Relaxed surfaces of CsTa3Se6 (P-62m)

Miller indices refer to the conventional cell with roughly a = 6.0 Å, c = 9.3 Å. A slab's termination, or an adsorbate's site, needn't be the most stable one. Unless it was free, the lattice is the bulk crystal's, which may come from another functional.

A (0001) slab with Se6Ta3 beyond the crystal's formula (1 Cs, 12 Se and 6 Ta atoms), relaxed in r2SCAN:
19
Lattice="6.0485 0 0 -3.0242 5.2381 0 0 0 28.9356" pbc="T T F"
Se 4.022 0 8.164
Se 1.013 1.755 8.164
Se -2.011 3.483 8.164
Ta 1.995 0 9.799
Ta -0.997 1.728 9.799
Ta 2.027 3.511 9.799
Se 4.014 0 11.455
Se 1.017 1.762 11.455
Se -2.007 3.476 11.455
Cs 0 0 14.468
Se 4.014 0 17.481
Se 1.017 1.762 17.481
Se -2.007 3.476 17.481
Ta 1.995 0 19.137
Ta -0.997 1.728 19.137
Ta 2.027 3.511 19.137
Se 4.022 0 20.772
Se 1.013 1.755 20.772
Se -2.011 3.483 20.772

A (0001) slab (4 Cs, 24 Se and 12 Ta atoms), relaxed in r2SCAN:
40
Lattice="6.0485 0 0 0 10.4763 0 0 0 34.9234" pbc="T T F"
Cs 5.979 0 8.536
Se 1.024 5.238 11.15
Se 3.984 0 11.218
Se 1.034 1.78 11.166
Se 4.031 3.492 11.199
Se 4.031 6.985 11.199
Se 1.034 8.696 11.166
Ta 1.929 0 12.835
Ta 5.097 1.744 12.822
Ta 1.985 3.523 12.83
Ta 5.099 5.238 12.815
Ta 1.985 6.953 12.83
Ta 5.097 8.732 12.822
Se 4.003 0 14.431
Se 4.04 3.483 14.442
Se 4.04 6.993 14.442
Se 1.023 1.768 14.493
Se 1.007 5.238 14.508
Se 1.023 8.709 14.493
Cs 5.955 0 17.462
Cs 3.127 5.238 17.462
Se 1.023 1.768 20.43
Se 1.007 5.238 20.415
Se 1.023 8.709 20.43
Se 4.003 0 20.493
Se 4.04 3.483 20.481
Se 4.04 6.993 20.481
Ta 1.929 0 22.089
Ta 5.097 1.744 22.101
Ta 1.985 3.523 22.094
Ta 5.099 5.238 22.108
Ta 1.985 6.953 22.094
Ta 5.097 8.732 22.101
Se 3.984 0 23.706
Se 4.031 3.492 23.725
Se 4.031 6.985 23.725
Se 1.034 1.78 23.757
Se 1.024 5.238 23.774
Se 1.034 8.696 23.757
Cs 5.979 0 26.388
